Relaxed structures: Fddd RuAl2(111) on F-43m CdTe(110)

4 cells of RuAl2(111) on 3 of CdTe(110), with [1-10] along [1-10]; the film is strained by +1.4% and −0.3% in the plane and −0.3% along its normal. The learned potential PET-MAD placed the film on the substrate, for up to three pairs of terminations. DFT then relaxed up to 6 Å on each side of the interface, with the rest of the substrate held and the rest of the film rigid, and the same atoms of each slab alone.

The interface (96 Al, 30 Cd, 48 Ru and 30 Te atoms), relaxed in r2SCAN+rVV10:
204
Lattice="4.6152 0 0 0 19.5807 0 0 0 57.6" pbc="T T F"
Te 4.613 5.041 6.825
Te 4.613 11.568 6.825
Te 4.613 18.095 6.825
Cd 2.304 3.733 7.632
Cd 2.304 10.26 7.632
Cd 2.304 16.787 7.632
Cd 4.614 6.459 9.246
Cd 4.614 12.986 9.246
Cd 4.614 19.512 9.246
Te 2.305 1.579 9.374
Te 2.305 8.105 9.374
Te 2.305 14.632 9.374
Cd 2.308 3.264 11.636
Te 0 4.895 11.636
Cd 2.308 9.79 11.636
Te 0 11.422 11.636
Cd 2.308 16.317 11.636
Te 0 17.949 11.636
Cd 0 0 13.944
Te 2.308 1.632 13.944
Cd 0 6.527 13.944
Te 2.308 8.159 13.944
Cd 0 13.054 13.944
Te 2.308 14.686 13.944
Cd 2.308 3.264 16.251
Te 0 4.895 16.251
Cd 2.308 9.79 16.251
Te 0 11.422 16.251
Cd 2.308 16.317 16.251
Te 0 17.949 16.251
Cd 0 0 18.559
Te 2.308 1.632 18.559
Cd 0 6.527 18.559
Te 2.308 8.159 18.559
Cd 0 13.054 18.559
Te 2.308 14.686 18.559
Cd 2.308 3.264 20.867
Te 0 4.895 20.867
Cd 2.308 9.79 20.867
Te 0 11.422 20.867
Cd 2.308 16.317 20.867
Te 0 17.949 20.867
Cd 0 0 23.174
Te 2.308 1.632 23.174
Cd 0 6.527 23.174
Te 2.308 8.159 23.174
Cd 0 13.054 23.174
Te 2.308 14.686 23.174
Cd 1.933 10.02 25.186
Te 4.272 11.592 25.442
Cd 2.355 16.413 25.366
Te 4.607 4.871 25.508
Cd 2.292 3.203 25.647
Te 0.048 17.964 25.744
Te 2.157 8.373 27.384
Te 2.459 1.141 27.673
Te 2.274 14.618 27.702
Cd 4.259 6.468 27.875
Cd 0.269 11.726 28.141
Cd 0.733 17.688 28.6
Al 0.578 0.933 29.414
Al 2.817 10.09 29.397
Al 4.179 15.093 29.423
Al 1.882 5.521 29.546
Al 0.563 8.451 30.247
Al 4.044 3.614 30.289
Al 1.719 13.279 30.293
Al 2.936 18.307 30.313
Ru 1.863 15.887 30.419
Ru 3.032 1.276 30.561
Ru 4.198 6.079 30.574
Ru 0.7 10.964 30.591
Ru 0.688 18.82 31.343
Ru 4.147 13.918 31.514
Ru 1.878 4.139 31.563
Ru 3.015 9.012 31.579
Al 3.034 11.565 31.696
Al 4.198 16.47 31.692
Al 0.744 1.864 31.768
Al 1.886 6.747 31.779
Al 4.213 4.689 32.705
Al 0.732 9.551 32.712
Al 1.876 14.473 32.672
Al 3.061 19.425 32.659
Al 1.847 17.1 32.943
Al 3.024 2.404 32.987
Al 4.167 7.262 32.999
Al 0.696 12.148 32.978
Al 0.713 0.378 33.919
Al 1.872 5.28 33.921
Al 3.015 10.181 33.917
Al 4.164 15.06 33.906
Ru 4.202 17.646 34.148
Ru 0.748 2.939 34.214
Ru 1.902 7.848 34.232
Ru 3.049 12.758 34.208
Ru 3.071 0.945 35.117
Ru 4.225 5.84 35.117
Ru 0.763 10.735 35.117
Ru 1.917 15.63 35.117
Al 3.102 3.519 35.394
Al 4.255 8.414 35.394
Al 0.794 13.309 35.394
Al 1.948 18.204 35.394
Al 0.809 1.514 36.327
Al 1.963 6.409 36.327
Al 3.117 11.304 36.327
Al 4.271 16.2 36.327
Al 0.767 4.111 36.645
Al 1.921 9.006 36.645
Al 3.074 13.901 36.645
Al 4.228 18.796 36.645
Al 3.086 2.096 37.575
Al 4.239 6.991 37.575
Al 0.778 11.886 37.575
Al 1.932 16.782 37.575
Ru 3.116 4.674 37.854
Ru 4.27 9.569 37.854
Ru 0.809 14.464 37.854
Ru 1.962 19.36 37.854
Ru 0.827 2.663 38.78
Ru 1.981 7.558 38.78
Ru 3.135 12.453 38.78
Ru 4.288 17.349 38.78
Al 4.319 0.342 39.057
Al 0.857 5.237 39.057
Al 2.011 10.132 39.057
Al 3.165 15.027 39.057
Al 3.18 3.232 39.991
Al 4.334 8.127 39.991
Al 0.873 13.022 39.991
Al 2.026 17.918 39.991
Al 1.984 0.933 40.309
Al 3.138 5.829 40.309
Al 4.292 10.724 40.309
Al 0.83 15.619 40.309
Al 0.842 3.814 41.239
Al 1.995 8.71 41.239
Al 3.149 13.605 41.239
Al 4.303 18.5 41.239
Ru 4.333 1.497 41.517
Ru 0.872 6.392 41.517
Ru 2.026 11.287 41.517
Ru 3.18 16.183 41.517
Ru 3.198 4.381 42.444
Ru 4.352 9.276 42.444
Ru 0.89 14.171 42.444
Ru 2.044 19.067 42.444
Al 2.075 2.06 42.721
Al 3.228 6.955 42.721
Al 4.382 11.85 42.721
Al 0.921 16.745 42.721
Al 4.397 0.055 43.654
Al 0.936 4.95 43.654
Al 2.09 9.845 43.654
Al 3.244 14.741 43.654
Al 4.355 2.652 43.972
Al 0.893 7.547 43.972
Al 2.047 12.442 43.972
Al 3.201 17.337 43.972
Al 2.059 0.637 44.902
Al 3.212 5.532 44.902
Al 4.366 10.428 44.902
Al 0.905 15.323 44.902
Ru 2.089 3.215 45.181
Ru 3.243 8.11 45.181
Ru 4.397 13.005 45.181
Ru 0.935 17.901 45.181
Ru 4.425 1.208 46.08
Ru 0.964 6.103 46.08
Ru 2.118 10.999 46.08
Ru 3.272 15.894 46.08
Al 4.452 3.788 46.398
Al 0.991 8.683 46.398
Al 2.144 13.578 46.398
Al 3.298 18.473 46.398
Al 2.17 1.79 47.32
Al 3.324 6.685 47.32
Al 4.478 11.58 47.32
Al 1.016 16.476 47.32
Al 2.122 4.387 47.661
Al 3.275 9.282 47.661
Al 4.429 14.177 47.661
Al 0.968 19.072 47.661
Al 4.459 2.287 48.533
Al 0.997 7.182 48.533
Al 2.151 12.078 48.533
Al 3.305 16.973 48.533
Ru 3.308 0.029 48.773
Ru 4.461 4.924 48.773
Ru 1 9.819 48.773
Ru 2.154 14.714 48.773
Ru 2.138 2.977 49.742
Ru 3.292 7.872 49.742
Ru 4.446 12.768 49.742
Ru 0.984 17.663 49.742
Al 1.19 0.598 50.145
Al 2.343 5.493 50.145
Al 3.497 10.388 50.145
Al 0.036 15.283 50.145
Al 4.481 3.4 50.793
Al 1.019 8.295 50.793
Al 2.173 13.19 50.793
Al 3.327 18.085 50.793

The strained slab of Fddd RuAl2(111) alone (96 Al and 48 Ru atoms), relaxed in r2SCAN+rVV10:
144
Lattice="4.6152 0 0 0 19.5807 0 0 0 34.56" pbc="T T F"
Al 0.729 0.855 6.628
Al 1.882 5.75 6.628
Al 3.036 10.645 6.628
Al 4.19 15.54 6.628
Al 4.002 3.635 7.288
Al 0.541 8.53 7.288
Al 1.695 13.425 7.288
Al 2.849 18.32 7.288
Ru 3.061 1.263 7.704
Ru 4.215 6.158 7.704
Ru 0.753 11.053 7.704
Ru 1.907 15.949 7.704
Ru 1.893 4.206 8.637
Ru 3.047 9.101 8.637
Ru 4.2 13.996 8.637
Ru 0.739 18.891 8.637
Al 0.737 1.952 8.901
Al 1.89 6.847 8.901
Al 3.044 11.742 8.901
Al 4.198 16.637 8.901
Al 4.232 4.704 9.771
Al 0.77 9.599 9.771
Al 1.924 14.494 9.771
Al 3.078 19.389 9.771
Al 3.017 2.422 10.117
Al 4.171 7.317 10.117
Al 0.71 12.212 10.117
Al 1.863 17.107 10.117
Al 0.735 0.421 11.029
Al 1.888 5.316 11.029
Al 3.042 10.211 11.029
Al 4.196 15.107 11.029
Ru 0.764 3 11.342
Ru 1.918 7.896 11.342
Ru 3.071 12.791 11.342
Ru 4.225 17.686 11.342
Ru 3.088 0.982 12.249
Ru 4.242 5.877 12.249
Ru 0.781 10.772 12.249
Ru 1.935 15.668 12.249
Al 3.119 3.556 12.526
Al 4.273 8.451 12.526
Al 0.811 13.346 12.526
Al 1.965 18.241 12.526
Al 0.826 1.551 13.459
Al 1.98 6.446 13.459
Al 3.134 11.341 13.459
Al 4.288 16.237 13.459
Al 0.784 4.148 13.777
Al 1.938 9.043 13.777
Al 3.092 13.938 13.777
Al 4.245 18.833 13.777
Al 3.103 2.133 14.707
Al 4.257 7.028 14.707
Al 0.795 11.924 14.707
Al 1.949 16.819 14.707
Ru 3.134 4.711 14.986
Ru 4.287 9.606 14.986
Ru 0.826 14.502 14.986
Ru 1.98 19.397 14.986
Ru 0.844 2.7 15.912
Ru 1.998 7.595 15.912
Ru 3.152 12.491 15.912
Ru 4.306 17.386 15.912
Al 4.336 0.379 16.189
Al 0.875 5.274 16.189
Al 2.029 10.169 16.189
Al 3.182 15.064 16.189
Al 3.197 3.269 17.123
Al 4.351 8.164 17.123
Al 0.89 13.059 17.123
Al 2.044 17.955 17.123
Al 2.001 0.971 17.441
Al 3.155 5.866 17.441
Al 4.309 10.761 17.441
Al 0.847 15.656 17.441
Al 0.859 3.851 18.371
Al 2.013 8.747 18.371
Al 3.166 13.642 18.371
Al 4.32 18.537 18.371
Ru 4.351 1.534 18.649
Ru 0.889 6.429 18.649
Ru 2.043 11.324 18.649
Ru 3.197 16.22 18.649
Ru 3.215 4.418 19.576
Ru 4.369 9.313 19.576
Ru 0.908 14.209 19.576
Ru 2.061 19.104 19.576
Al 2.092 2.097 19.853
Al 3.246 6.992 19.853
Al 4.4 11.887 19.853
Al 0.938 16.782 19.853
Al 4.415 0.092 20.786
Al 0.953 4.987 20.786
Al 2.107 9.882 20.786
Al 3.261 14.778 20.786
Al 4.372 2.689 21.104
Al 0.911 7.584 21.104
Al 2.065 12.479 21.104
Al 3.218 17.374 21.104
Al 2.076 0.674 22.034
Al 3.23 5.569 22.034
Al 4.384 10.465 22.034
Al 0.922 15.36 22.034
Ru 2.107 3.252 22.312
Ru 3.26 8.147 22.312
Ru 4.414 13.043 22.312
Ru 0.953 17.938 22.312
Ru 4.443 1.245 23.212
Ru 0.981 6.141 23.212
Ru 2.135 11.036 23.212
Ru 3.289 15.931 23.212
Al 4.469 3.825 23.53
Al 1.008 8.72 23.53
Al 2.162 13.615 23.53
Al 3.316 18.511 23.53
Al 2.188 1.827 24.451
Al 3.341 6.722 24.451
Al 4.495 11.617 24.451
Al 1.034 16.513 24.451
Al 2.139 4.424 24.793
Al 3.293 9.319 24.793
Al 4.446 14.214 24.793
Al 0.985 19.11 24.793
Al 4.476 2.324 25.665
Al 1.015 7.219 25.665
Al 2.169 12.115 25.665
Al 3.322 17.01 25.665
Ru 3.325 0.066 25.905
Ru 4.479 4.961 25.905
Ru 1.017 9.856 25.905
Ru 2.171 14.751 25.905
Ru 2.155 3.014 26.874
Ru 3.309 7.91 26.874
Ru 4.463 12.805 26.874
Ru 1.002 17.7 26.874
Al 1.207 0.635 27.277
Al 2.361 5.53 27.277
Al 3.514 10.425 27.277
Al 0.053 15.32 27.277
Al 4.498 3.437 27.924
Al 1.036 8.332 27.924
Al 2.19 13.227 27.924
Al 3.344 18.122 27.924
